Relaxed structures from a DFT study of one Ar atom in amorphous Si2N2O

They can include metastable forms, forms that only their symmetry keeps from distorting, and reference structures, such as a clean host or a free molecule. Many lattices were held, and may come from another functional. Learned potentials proposed many of the starting structures, and made any amorphous part.

A cell of the film with one added Ar (1 Ar, 44 N, 22 O and 44 Si atoms), relaxed in r2SCAN+rVV10:
111
Lattice="10.9159 -0.0544 0.1311 -0.0544 10.9652 0.2415 0.1311 0.2415 10.8042" pbc="T T T"
N 1.881 0.16 0.325
N 1.951 6.526 0.455
O 4.182 9.898 0.522
Si 0.406 7.107 0.745
N 8.989 3.98 0.933
Si 3.496 6.062 0.93
O 6.972 1.914 1.122
Si 6.252 3.358 1.079
N 0.461 8.806 1.134
O 7.602 10.439 1.059
Si 10.044 2.614 1.232
N 4.601 3.004 1.264
N 4.444 7.43 1.369
Si 3.135 10.58 1.562
O 7.617 6.365 1.691
Si 8.725 7.541 1.672
Si 7.72 0.731 1.83
N 10.128 6.435 1.851
O 0.333 3.155 2.048
N 9.308 1.315 2.185
O 3.417 5.115 2.185
Si 8.291 4.966 2.275
N 3.969 0.662 2.427
N 6.78 4.172 2.532
N 2.627 9.297 2.672
Si 3.985 2.368 2.751
Si 0.944 9.048 2.782
Si 3.861 8.061 2.891
N 8.4 8.558 3.08
N 6.824 0.11 3.26
N 5.206 9.065 3.382
N 2.734 3.143 3.549
Si 1.068 3.284 3.51
Si 10.738 6.019 3.475
Si 10.177 0.761 3.583
Si 6.901 9.237 3.64
N 0.201 7.744 3.729
N 10.762 10.124 3.717
O 5.285 2.474 3.832
N 1.109 5.034 3.799
Si 3.006 5.177 3.76
N 9.158 5.293 3.815
O 3.161 6.935 3.82
Si 4.866 10.748 3.772
Si 5.944 4.007 4.022
Si 9.802 8.739 4.149
N 0.188 2.01 4.37
N 4.63 4.93 4.628
N 9.06 0.619 4.898
Si 7.446 0.249 4.967
N 4.464 0.102 5.138
O 7.254 6.818 5.124
Si 8.209 5.47 5.247
N 7.158 4.109 5.259
N 7.09 9.519 5.336
O 9.296 8.241 5.684
N 6.741 1.451 5.944
Si 10.125 1.535 5.906
Si 5.002 1.49 6.06
O 2.711 5.224 6.128
Si 7.361 8.085 6.153
Si 4.252 4.614 6.277
Si 7.549 2.899 6.397
N 4.148 2.916 6.545
N 9.284 2.883 6.586
O 0.67 7.024 6.553
N 9.222 5.718 6.676
Si 10.016 7.297 6.88
Si 3.879 10.371 6.934
N 10.688 0.374 7.058
Si 1.572 5.785 7.121
O 2.249 10.354 7.137
O 4.729 9.075 7.315
O 0.544 4.543 7.418
Si 9.844 4.263 7.485
N 4.496 0.723 7.562
N 7.071 7.818 7.696
Si 1.284 0.323 7.792
O 6.92 3.383 7.797
N 4.979 5.229 7.782
Si 3.684 2.112 8.076
N 9.741 8.416 8.154
N 2.466 6.423 8.41
Si 9.949 10.151 8.445
Si 5.806 8.494 8.479
N 2.041 1.687 8.559
Si 5.831 4.019 8.804
Si 4.098 6.148 8.925
O 9.342 3.968 8.998
O 8.582 10.549 9.204
N 4.487 3.002 9.267
N 0.369 10.513 9.333
Ar 6.602 1.194 9.428
N 4.669 7.643 9.453
Si 1.821 7.379 9.629
O 8.577 6.232 9.704
Si 9.474 7.572 9.652
O 2.297 8.951 9.79
N 0.147 7.23 9.884
N 6.319 9.286 9.974
Si 8.47 4.678 10.171
Si 1.522 1.851 10.259
N 6.784 4.268 10.28
N 4.087 5.31 10.423
Si 7.827 9.832 10.475
Si 1.259 9.94 10.641
O 10.868 2.185 10.696
Si 3.837 3.654 10.697
Si 4.937 8.691 10.829
O 2.332 3.111 10.862
N 8.864 8.542 10.939

A cell of the film with one added Ar (1 Ar, 44 N, 22 O and 44 Si atoms), relaxed in r2SCAN+rVV10:
111
Lattice="10.9159 -0.0544 0.1311 -0.0544 10.9652 0.2415 0.1311 0.2415 10.8042" pbc="T T T"
O 2.301 2.848 0.125
N 1.907 0.163 0.312
N 2.007 6.47 0.462
O 4.17 9.846 0.536
Si 0.486 7.097 0.797
N 9.051 4.007 0.949
Si 3.556 5.994 0.899
O 7.138 1.897 0.955
O 7.663 10.467 0.985
Si 6.35 3.296 1.072
Si 10.119 2.645 1.226
N 0.68 8.784 1.219
N 4.71 2.902 1.285
N 4.497 7.392 1.306
Si 3.169 10.641 1.51
O 7.655 6.334 1.691
Si 8.733 7.545 1.687
Si 7.847 0.735 1.773
N 10.173 6.475 1.886
O 0.408 3.181 2.04
N 9.429 1.328 2.147
O 3.533 5.003 2.123
Si 8.323 4.943 2.301
N 3.882 0.654 2.483
N 6.837 4.098 2.559
Si 4.049 2.335 2.781
Si 3.971 7.96 2.826
Si 0.996 9.053 2.89
N 2.756 9.386 2.892
N 8.391 8.549 3.083
N 7.091 0.123 3.166
N 5.176 9.038 3.422
N 2.778 3.147 3.541
Si 1.103 3.275 3.517
Si 10.763 6.015 3.506
Si 10.211 0.773 3.591
O 3.161 6.829 3.614
Si 6.878 9.372 3.596
Si 3.044 5.07 3.68
N 1.151 5.024 3.789
N 9.182 5.281 3.843
N 0.221 7.745 3.795
N 10.789 10.119 3.754
O 5.295 2.447 3.902
Si 4.092 10.375 3.871
Si 5.967 3.98 4.05
Si 9.783 8.733 4.155
N 0.242 2.008 4.382
N 4.633 4.914 4.63
Si 7.487 0.268 4.861
N 9.117 0.624 4.919
O 7.258 6.803 5.116
N 7.152 4.097 5.31
Si 8.205 5.458 5.273
N 7.066 9.55 5.302
N 4.187 11.003 5.432
O 9.284 8.234 5.704
Ar 2.733 8.25 5.756
N 6.73 1.415 5.859
Si 10.163 1.538 5.921
Si 4.989 1.45 5.99
Si 7.365 8.113 6.096
O 2.712 5.177 6.188
Si 4.253 4.566 6.281
Si 7.547 2.829 6.396
N 4.15 2.871 6.546
N 9.287 2.866 6.581
N 9.199 5.692 6.707
O 0.608 6.93 6.677
Si 9.965 7.28 6.93
N 10.726 0.406 7.107
Si 3.886 10.373 7.062
Si 1.566 5.706 7.187
O 2.278 10.384 7.349
O 0.542 4.46 7.446
O 4.792 9.104 7.377
Si 9.833 4.233 7.496
N 4.624 0.719 7.582
N 7.129 7.829 7.653
N 5.029 5.14 7.785
Si 1.283 0.376 7.888
O 6.946 3.182 7.851
Si 3.776 2.076 8.102
N 9.764 8.439 8.188
N 2.503 6.37 8.442
Si 5.877 8.484 8.464
Si 9.948 10.183 8.467
N 2.107 1.717 8.603
Si 5.905 3.93 8.824
Si 4.161 6.088 8.916
O 9.342 3.949 9.011
O 8.547 10.622 9.161
N 4.608 2.893 9.327
N 4.751 7.59 9.428
N 0.349 10.53 9.404
Si 1.868 7.351 9.647
O 8.652 6.241 9.708
Si 9.528 7.594 9.687
O 2.338 8.931 9.787
N 0.201 7.277 9.94
N 6.326 9.337 9.945
Si 8.514 4.692 10.189
Si 1.583 1.888 10.278
N 6.835 4.279 10.288
N 4.156 5.247 10.408
Si 7.844 9.86 10.435
Si 1.306 9.923 10.65
O 10.942 2.256 10.673
Si 3.945 3.592 10.73
Si 4.969 8.672 10.779
N 8.887 8.564 10.948

A cell of the film with one added Ar (1 Ar, 44 N, 22 O and 44 Si atoms), relaxed in r2SCAN+rVV10:
111
Lattice="10.9159 -0.0544 0.1311 -0.0544 10.9652 0.2415 0.1311 0.2415 10.8042" pbc="T T T"
N 1.841 0.182 0.297
N 1.987 6.501 0.424
O 4.081 9.833 0.57
Si 0.471 7.134 0.764
O 7.074 1.923 0.92
N 9.014 4.001 0.939
Si 3.506 5.99 0.918
O 7.663 10.507 0.926
Si 6.285 3.314 1.08
Si 10.098 2.666 1.202
N 0.664 8.812 1.202
N 4.638 2.951 1.312
N 4.437 7.39 1.34
Si 3.093 10.664 1.513
O 7.608 6.346 1.649
Si 8.687 7.559 1.614
Si 7.821 0.773 1.71
N 10.139 6.504 1.825
O 0.395 3.199 2.011
N 9.4 1.358 2.106
O 3.453 5.099 2.208
Si 8.27 4.96 2.265
N 3.796 0.69 2.482
N 6.795 4.117 2.559
Si 3.994 2.37 2.807
Si 3.925 7.969 2.875
Si 0.954 9.085 2.878
N 2.702 9.4 2.921
N 8.34 8.569 3.01
N 7.043 0.182 3.085
N 5.139 9.083 3.366
Si 1.068 3.319 3.5
Si 10.714 6.053 3.458
Si 6.837 9.428 3.498
Si 10.176 0.818 3.552
N 2.738 3.188 3.584
N 10.738 10.161 3.707
N 1.091 5.068 3.774
Si 3.005 5.133 3.78
N 9.131 5.324 3.78
O 3.167 6.908 3.817
N 0.157 7.779 3.755
Si 4.041 10.391 3.838
O 5.269 2.457 3.885
Si 5.948 3.981 4.067
Si 9.724 8.784 4.08
N 0.206 2.043 4.355
N 4.621 4.891 4.677
Si 7.445 0.324 4.775
N 9.067 0.692 4.864
Si 8.222 5.501 5.237
O 7.278 6.864 5.236
N 7.051 9.616 5.177
N 7.162 4.127 5.32
N 4.148 10.963 5.411
O 9.279 8.346 5.668
N 6.689 1.421 5.829
Si 10.12 1.568 5.887
Si 4.958 1.372 6.016
O 2.662 5.169 6.102
Si 7.413 8.28 6.069
Si 4.163 4.471 6.29
Si 7.518 2.831 6.397
N 4.08 2.771 6.549
N 9.274 2.905 6.571
N 9.375 5.749 6.555
O 0.741 7.088 6.555
Si 10.076 7.354 6.819
Si 3.755 10.302 6.995
N 10.651 0.414 7.067
Si 1.588 5.807 7.124
O 2.142 10.333 7.2
O 4.496 8.938 7.341
Si 9.87 4.288 7.445
O 0.559 4.578 7.476
N 4.55 0.599 7.577
N 7.117 8.409 7.629
Si 1.214 0.342 7.825
O 6.841 3.052 7.849
N 4.782 4.957 7.843
Ar 7.129 5.872 7.946
Si 3.732 1.984 8.115
N 9.765 8.426 8.129
N 2.499 6.445 8.404
Si 5.735 8.633 8.443
Si 9.882 10.185 8.422
N 2.053 1.661 8.569
Si 5.829 3.812 8.849
O 9.277 4.014 8.932
Si 4.104 6.062 8.937
O 8.488 10.637 9.11
N 4.56 2.766 9.381
N 4.795 7.549 9.443
N 0.297 10.51 9.358
Si 1.876 7.419 9.615
Si 9.538 7.629 9.658
O 2.358 8.994 9.765
O 8.758 6.245 9.871
N 0.217 7.387 9.905
N 6.201 9.439 9.958
Si 1.518 1.882 10.239
Si 8.488 4.677 10.188
N 6.79 4.26 10.281
N 4.094 5.224 10.432
Si 7.767 9.891 10.379
O 10.884 2.28 10.627
Si 1.267 9.941 10.617
Si 3.881 3.564 10.731
Si 4.914 8.67 10.808
O 2.358 3.092 10.886
N 8.822 8.598 10.881

A cell of the film (44 N, 22 O and 44 Si atoms), relaxed in r2SCAN+rVV10:
110
Lattice="10.9159 -0.0544 0.1311 -0.0544 10.9652 0.2415 0.1311 0.2415 10.8042" pbc="T T T"
O 2.267 2.839 0.091
N 1.859 0.17 0.304
N 1.959 6.475 0.434
O 4.126 9.869 0.547
Si 0.444 7.114 0.772
N 9.027 4.028 0.929
Si 3.501 6.012 0.909
O 7.08 1.914 0.951
O 7.636 10.495 0.953
Si 6.312 3.323 1.075
Si 10.099 2.671 1.208
N 0.652 8.795 1.207
N 4.663 2.961 1.302
N 4.423 7.419 1.335
Si 3.119 10.664 1.512
O 7.616 6.349 1.667
Si 8.689 7.565 1.657
Si 7.815 0.756 1.752
N 10.131 6.496 1.864
O 0.391 3.208 2.024
N 9.396 1.359 2.126
O 3.468 5.105 2.191
Si 8.299 4.967 2.283
N 3.829 0.69 2.478
N 6.821 4.115 2.557
Si 4.012 2.371 2.795
Si 3.928 7.975 2.882
Si 0.957 9.077 2.882
N 2.713 9.408 2.911
N 8.347 8.566 3.057
N 7.069 0.144 3.151
N 5.144 9.073 3.411
Si 1.078 3.312 3.508
Si 10.728 6.045 3.491
Si 10.178 0.805 3.571
N 2.753 3.187 3.569
Si 6.844 9.396 3.583
N 10.742 10.148 3.725
N 1.112 5.06 3.797
Si 3.019 5.13 3.763
N 9.152 5.307 3.823
O 3.159 6.909 3.806
N 0.18 7.773 3.774
O 5.278 2.457 3.893
Si 4.055 10.401 3.852
Si 5.961 3.985 4.052
Si 9.74 8.761 4.124
N 0.215 2.035 4.362
N 4.641 4.916 4.647
Si 7.463 0.29 4.846
N 9.086 0.665 4.901
O 7.24 6.823 5.123
N 7.151 4.11 5.311
Si 8.193 5.483 5.263
N 7.043 9.572 5.289
N 4.157 10.998 5.418
O 9.26 8.274 5.68
N 6.706 1.423 5.865
Si 10.143 1.563 5.905
Si 4.966 1.428 6.002
O 2.72 5.201 6.143
Si 7.341 8.14 6.095
Si 4.254 4.56 6.291
Si 7.536 2.842 6.398
N 4.144 2.858 6.562
N 9.281 2.896 6.579
O 0.664 7.036 6.583
N 9.22 5.74 6.676
Si 10.001 7.326 6.876
Si 3.82 10.331 7.019
N 10.694 0.414 7.082
Si 1.575 5.783 7.122
O 4.647 9.004 7.323
O 2.205 10.314 7.254
O 0.539 4.547 7.411
Si 9.835 4.278 7.475
N 4.568 0.665 7.572
N 7.074 7.885 7.651
Si 1.258 0.34 7.843
N 5 5.135 7.805
O 6.928 3.185 7.853
Si 3.758 2.047 8.106
N 9.741 8.452 8.152
N 2.489 6.405 8.412
Si 5.793 8.497 8.448
Si 9.91 10.195 8.442
N 2.086 1.676 8.578
Si 5.881 3.922 8.828
Si 4.129 6.093 8.928
O 9.334 3.991 8.988
O 8.504 10.63 9.128
N 4.588 2.875 9.333
N 0.318 10.526 9.376
N 4.72 7.59 9.456
Si 1.836 7.37 9.623
O 8.608 6.261 9.688
Si 9.487 7.611 9.651
O 2.315 8.949 9.777
N 0.164 7.306 9.912
N 6.256 9.375 9.925
Si 1.543 1.88 10.249
Si 8.488 4.711 10.171
N 6.807 4.292 10.283
N 4.107 5.252 10.422
Si 7.789 9.88 10.405
Si 1.27 9.931 10.634
O 10.91 2.272 10.651
Si 3.909 3.593 10.723
Si 4.921 8.691 10.796
N 8.835 8.581 10.913

A cell of the film with one added Ar (1 Ar, 44 N, 22 O and 44 Si atoms), relaxed in r2SCAN+rVV10:
111
Lattice="11.3373 0.2535 -0.1666 0.2492 10.9846 -0.1479 -0.1631 -0.1485 10.6137" pbc="T T T"
Si 9.515 6.406 0.107
N 3.445 2.304 0.205
N 6.629 4.736 0.216
O 6.668 9.063 0.218
N 3.69 10.607 0.248
Si 7.11 1.432 0.346
Si 10.747 4.359 0.344
N 10.916 9.672 0.272
Si 0.144 1.752 0.707
N 8.386 0.287 0.854
N 11.033 5.912 0.921
N 4.194 8.08 0.945
N 0.999 0.548 1.449
O 8.643 6.825 1.381
Si 2.994 5.067 1.47
Si 5.711 8.762 1.496
N 10.737 3.145 1.564
Si 6.16 4.058 1.634
Si 0.586 9.958 1.645
Si 2.825 10.972 1.627
N 6.388 2.248 1.663
Si 3.504 2.729 1.893
N 4.445 4.201 2.019
N 2.035 3.657 2.065
N 2.207 6.442 2.207
N 2.133 9.405 2.172
Si 3.076 7.935 2.291
Si 8.919 10.81 2.346
O 6.415 7.586 2.356
Si 0.486 6.148 2.527
Si 8.005 7.562 2.632
N 3.475 1.186 2.656
N 5.647 9.968 2.735
Si 0.574 3.347 2.929
O 11.25 7.844 2.883
N 8.765 9.132 2.853
N 10.78 10.628 2.871
Si 6.919 2.288 3.298
N 7.079 4.035 3.272
N 8.203 1.095 3.538
Si 10.328 8.99 3.549
Si 4.685 0.441 3.59
N 0.119 4.841 3.672
O 4.024 7.91 3.656
O 0.621 1.977 3.815
N 8.171 6.688 4.066
Si 5.091 9.05 4.19
Si -0.051 0.583 4.311
N 5.646 1.642 4.317
Si 7.693 5.046 4.53
N 4.153 10.433 4.59
O 1.403 10.684 4.748
Ar 3.38 4.725 5.128
Si 10.763 5.047 5.107
O 10.453 8.99 5.135
Si 8.486 1.172 5.27
N 10.202 1.321 5.371
N 9.13 4.553 5.44
N 6.339 8.627 5.378
Si 7.427 7.278 5.517
Si 2.813 10.848 5.506
O 11.048 6.508 5.728
N 7.596 2.594 5.81
N 6.663 5.741 5.853
Si 6.168 1.634 5.982
O 0.292 3.566 5.98
N 7.326 0.224 6.13
O 2.726 1.431 6.118
Si 10.95 2.481 6.416
Si 10.39 7.866 6.358
Si 6.784 9.849 6.6
N 8.684 7.692 6.678
Si 8.446 3.679 6.847
O 2.834 9.784 6.753
O 5.357 10.585 6.889
O 5.058 2.288 6.974
Si 3.488 2.035 7.447
Si 6.292 5.472 7.54
N 9.786 2.94 7.61
O 0.528 1.454 7.725
N 11.322 8.284 7.694
Si 4.036 10.188 7.759
O 4.734 5.31 8.006
O 2.258 6.206 8.049
N 7.366 4.245 8.057
N 7.242 9.341 8.189
N 2.824 3.398 8.257
Si 8.025 7.804 8.288
O 6.751 6.803 8.352
N 3.402 0.738 8.564
Si 3.27 5.054 8.63
Si 10.826 2.215 8.734
Si 1.322 7.366 8.687
O 9.661 9.901 8.795
N 4.66 9.142 8.934
O 2.262 8.552 9.301
Si 10.563 8.503 9.359
N 9.17 7.458 9.514
Si 6.191 9.743 9.457
Si 7.588 3.954 9.791
O 7.694 2.302 9.935
Si 2.296 3.219 9.897
N 10.303 1.204 9.964
O 0.434 7.124 10.023
N 5.725 0.417 10.108
Si 4.006 0.771 10.148
N 0.505 2.902 10.097
N 9.174 4.623 10.132
Si 3.542 8.889 10.194
Si 9.734 10.735 10.166
N 2.76 4.838 10.327

A cell of the film with one added Ar (1 Ar, 44 N, 22 O and 44 Si atoms), relaxed in r2SCAN+rVV10:
111
Lattice="11.3373 0.2535 -0.1666 0.2492 10.9846 -0.1479 -0.1631 -0.1485 10.6137" pbc="T T T"
Si 9.507 6.396 0.117
N 3.455 2.315 0.21
N 6.583 4.72 0.205
O 6.669 9.062 0.22
N 10.889 9.667 0.291
N 3.729 10.626 0.278
Si 7.104 1.428 0.352
Si 10.724 4.335 0.359
Si 0.141 1.734 0.702
N 8.372 0.278 0.855
N 11.046 5.905 0.888
N 4.184 8.083 0.935
N 1.003 0.534 1.438
O 8.646 6.829 1.389
Si 2.989 5.062 1.485
Si 5.705 8.761 1.493
N 10.729 3.119 1.569
Si 6.145 4.053 1.639
Si 0.584 9.951 1.641
Si 2.826 10.972 1.636
N 6.377 2.243 1.667
Si 3.499 2.727 1.903
N 4.435 4.201 2.048
N 2.028 3.651 2.067
N 2.204 6.438 2.214
N 2.132 9.401 2.17
O 6.408 7.582 2.349
Si 3.073 7.932 2.289
Si 8.913 10.803 2.345
Si 0.482 6.142 2.511
Si 7.997 7.563 2.636
N 3.463 1.188 2.671
N 5.644 9.964 2.736
Si 0.571 3.328 2.925
O 11.236 7.834 2.868
N 8.757 9.13 2.858
N 10.78 10.621 2.863
Si 6.914 2.285 3.302
N 7.077 4.033 3.269
N 8.194 1.086 3.534
Si 10.327 8.987 3.539
Si 4.682 0.437 3.59
N 0.104 4.828 3.645
O 4.024 7.908 3.651
O 0.625 1.958 3.805
N 8.164 6.684 4.066
Si 5.091 9.046 4.192
Si -0.05 0.566 4.302
N 5.641 1.636 4.317
Si 7.684 5.042 4.533
N 4.155 10.43 4.596
O 1.409 10.679 4.748
Si 10.743 5.043 5.073
O 10.459 9.014 5.126
Si 8.478 1.158 5.262
N 10.195 1.295 5.354
N 9.12 4.549 5.447
N 6.342 8.625 5.38
Si 7.433 7.276 5.521
Si 2.816 10.854 5.508
O 11.033 6.537 5.63
N 7.585 2.587 5.788
O 0.259 3.536 5.934
N 6.664 5.741 5.858
Si 6.16 1.627 5.981
N 7.321 0.22 6.133
O 2.731 1.437 6.121
Si 10.406 7.878 6.335
Si 10.936 2.451 6.399
Si 6.782 9.845 6.606
N 8.702 7.69 6.675
Si 8.437 3.647 6.843
O 2.835 9.793 6.756
O 5.357 10.586 6.899
O 5.057 2.293 6.973
Si 3.486 2.049 7.452
Si 6.312 5.466 7.543
N 9.75 2.846 7.592
O 0.536 1.45 7.71
N 11.342 8.282 7.681
Si 4.033 10.196 7.769
O 4.763 5.28 8.012
N 7.379 4.233 8.059
O 2.405 6.344 8.118
Ar 11.184 5.294 8.157
N 7.251 9.333 8.191
N 2.823 3.426 8.257
Si 8.05 7.801 8.288
O 6.781 6.793 8.359
N 3.402 0.751 8.573
Si 10.82 2.171 8.725
Si 3.302 5.081 8.661
Si 1.383 7.473 8.691
O 9.669 9.886 8.796
N 4.667 9.145 8.937
O 2.249 8.724 9.283
Si 10.586 8.507 9.369
N 9.205 7.438 9.508
Si 6.198 9.741 9.456
Si 7.564 3.942 9.801
O 7.69 2.295 9.942
Si 2.294 3.221 9.9
N 10.294 1.181 9.966
O 0.519 7.224 10.048
N 5.732 0.417 10.098
N 0.503 2.862 10.106
Si 4.019 0.785 10.154
N 9.131 4.602 10.191
Si 3.548 8.925 10.2
Si 9.718 10.72 10.172
N 2.755 4.838 10.341

A cell of the film with one added Ar (1 Ar, 44 N, 22 O and 44 Si atoms), relaxed in r2SCAN+rVV10:
111
Lattice="11.3373 0.2535 -0.1666 0.2492 10.9846 -0.1479 -0.1631 -0.1485 10.6137" pbc="T T T"
Si 9.526 6.427 0.137
N 3.455 2.325 0.236
N 6.639 4.757 0.248
O 6.679 9.084 0.248
N 10.926 9.693 0.303
N 3.7 10.629 0.278
Si 7.12 1.453 0.377
Si 10.757 4.38 0.374
Si 0.154 1.773 0.737
N 8.396 0.308 0.884
N 11.044 5.932 0.951
N 4.205 8.102 0.975
O 8.655 6.846 1.412
N 1.01 0.569 1.48
Si 3.005 5.087 1.501
Si 5.722 8.782 1.525
N 10.747 3.166 1.595
N 6.399 2.269 1.694
Si 6.17 4.079 1.666
Si 0.596 9.979 1.676
Si 2.835 10.993 1.657
Si 3.514 2.75 1.924
N 2.045 3.678 2.096
N 4.455 4.222 2.052
N 2.218 6.463 2.237
N 2.143 9.427 2.203
Si 3.087 7.956 2.321
O 6.426 7.606 2.385
Si 8.93 10.83 2.377
Si 0.497 6.169 2.557
N 3.485 1.207 2.685
Si 8.016 7.583 2.662
N 5.657 9.989 2.764
O 11.261 7.865 2.913
N 8.775 9.153 2.884
N 10.791 10.649 2.902
Si 0.584 3.368 2.96
Si 6.93 2.309 3.329
N 7.089 4.056 3.303
Si 4.696 0.462 3.619
N 8.214 1.116 3.569
Si 10.339 9.011 3.58
N 0.129 4.862 3.702
O 4.034 7.931 3.686
O 0.631 1.998 3.845
N 8.181 6.709 4.097
Si 5.103 9.071 4.22
Si -0.04 0.604 4.342
N 5.657 1.662 4.347
Si 7.703 5.066 4.561
N 4.164 10.454 4.62
O 1.415 10.705 4.778
Si 10.773 5.068 5.138
Ar 3.351 4.809 5.169
O 10.464 9.011 5.166
Si 8.497 1.193 5.3
N 10.213 1.343 5.402
N 6.35 8.648 5.408
N 9.14 4.573 5.471
Si 7.438 7.298 5.547
Si 2.824 10.87 5.536
N 7.607 2.614 5.84
O 11.058 6.529 5.758
N 6.673 5.762 5.883
Si 6.179 1.654 6.013
O 0.302 3.587 6.01
O 2.737 1.452 6.148
N 7.337 0.245 6.161
Si 10.96 2.502 6.446
Si 10.4 7.886 6.388
Si 6.796 9.87 6.631
N 8.694 7.712 6.709
O 2.846 9.806 6.782
Si 8.456 3.699 6.878
O 5.368 10.607 6.919
O 5.068 2.31 7.003
Si 3.499 2.056 7.477
N 9.797 2.961 7.64
Si 6.302 5.493 7.571
N 11.332 8.304 7.725
O 0.539 1.476 7.756
Si 4.048 10.21 7.789
O 4.744 5.331 8.038
N 7.376 4.266 8.087
O 2.267 6.226 8.081
N 7.253 9.362 8.219
N 2.834 3.419 8.287
Si 8.036 7.825 8.319
O 6.762 6.824 8.383
N 3.414 0.76 8.594
Si 3.28 5.075 8.661
Si 1.333 7.387 8.718
Si 10.837 2.236 8.764
O 9.672 9.922 8.825
N 4.671 9.163 8.964
O 2.274 8.573 9.33
Si 10.573 8.524 9.39
N 9.18 7.478 9.544
Si 6.201 9.764 9.487
Si 7.598 3.975 9.822
Si 2.306 3.24 9.928
N 10.313 1.225 9.994
O 7.704 2.323 9.966
N 5.735 0.438 10.139
N 0.515 2.923 10.128
O 0.445 7.146 10.055
Si 4.017 0.792 10.178
N 9.184 4.643 10.163
Si 3.553 8.911 10.224
Si 9.744 10.755 10.197
N 2.771 4.859 10.358

A cell of the film with one added Ar (1 Ar, 44 N, 22 O and 44 Si atoms), relaxed in r2SCAN+rVV10:
111
Lattice="11.3373 0.2535 -0.1666 0.2492 10.9846 -0.1479 -0.1631 -0.1485 10.6137" pbc="T T T"
Si 9.507 6.395 0.064
N 3.456 2.347 0.186
N 10.912 9.67 0.248
N 3.627 10.688 0.242
Si 7.11 1.425 0.33
Si 10.773 4.373 0.313
N 6.795 4.592 0.273
O 6.641 9.128 0.25
Si 0.124 1.761 0.69
N 8.384 0.283 0.844
N 11.016 5.924 0.914
N 4.141 8.285 1.063
O 8.595 6.818 1.314
Si 2.993 5.09 1.44
N 0.964 0.57 1.456
N 10.738 3.169 1.543
Si 5.699 8.856 1.548
Si 0.557 9.975 1.637
Si 2.79 11.011 1.648
N 6.373 2.195 1.674
Si 6.193 4.001 1.653
Si 3.509 2.755 1.877
N 4.464 4.226 1.987
N 2.041 3.683 2.054
N 2.212 6.473 2.189
N 2.085 9.452 2.218
O 6.396 7.626 2.344
Si 3.043 7.994 2.35
Si 8.908 10.8 2.334
Si 0.489 6.16 2.509
Si 7.994 7.559 2.584
N 3.459 1.221 2.665
N 8.763 9.12 2.821
N 5.68 10.025 2.796
Si 0.576 3.359 2.911
O 11.25 7.851 2.867
N 10.756 10.635 2.858
Si 6.922 2.256 3.304
N 7.104 3.997 3.256
N 8.193 1.066 3.545
Si 10.32 8.99 3.528
Si 4.665 0.477 3.613
N 0.134 4.853 3.658
O 3.998 7.944 3.707
O 0.605 1.989 3.799
N 8.184 6.683 4.015
Si 11.271 0.845 4.126
Si 5.082 9.078 4.22
N 5.636 1.666 4.333
Si 7.723 5.035 4.479
N 4.13 10.457 4.603
O 1.381 10.696 4.748
Si 10.781 5.052 5.092
O 10.463 9.001 5.112
Si 8.483 1.156 5.273
N 10.197 1.327 5.359
N 9.149 4.548 5.407
N 6.335 8.62 5.38
Si 7.433 7.269 5.473
Si 2.785 10.86 5.512
O 11.056 6.514 5.718
N 7.607 2.585 5.799
N 6.679 5.709 5.763
Si 6.172 1.643 5.989
O 0.309 3.57 5.966
N 7.314 0.222 6.142
O 2.709 1.448 6.103
Si 10.399 7.879 6.334
Si 10.96 2.484 6.396
N 8.69 7.708 6.631
Si 6.77 9.841 6.604
Si 8.463 3.678 6.814
O 2.808 9.8 6.764
O 5.34 10.568 6.892
O 5.053 2.286 6.975
Si 3.477 2.043 7.428
Si 6.279 5.417 7.423
N 9.798 2.948 7.589
O 0.528 1.445 7.707
N 11.325 8.308 7.674
O 4.692 5.207 7.782
Si 4.016 10.203 7.766
N 7.369 4.231 8.021
O 2.275 6.245 8.015
N 2.788 3.399 8.223
O 6.744 6.788 8.167
Si 8.013 7.794 8.232
N 7.215 9.324 8.194
N 3.389 0.759 8.552
Si 3.256 5.048 8.551
Si 10.828 2.211 8.714
Si 1.317 7.377 8.68
O 9.638 9.9 8.778
N 4.623 9.178 8.966
Si 10.54 8.499 9.331
O 2.236 8.548 9.353
N 9.142 7.446 9.47
Si 6.17 9.762 9.46
Si 7.658 3.889 9.746
N 10.302 1.2 9.942
O 7.729 2.234 9.876
Si 2.282 3.23 9.872
O 0.396 7.096 9.984
N 5.708 0.439 10.088
Si 3.994 0.806 10.135
N 0.503 2.898 10.079
N 9.226 4.614 10.054
Si 9.725 10.734 10.147
Ar 5.128 6.408 10.174
Si 3.499 8.964 10.236
N 2.722 4.847 10.284
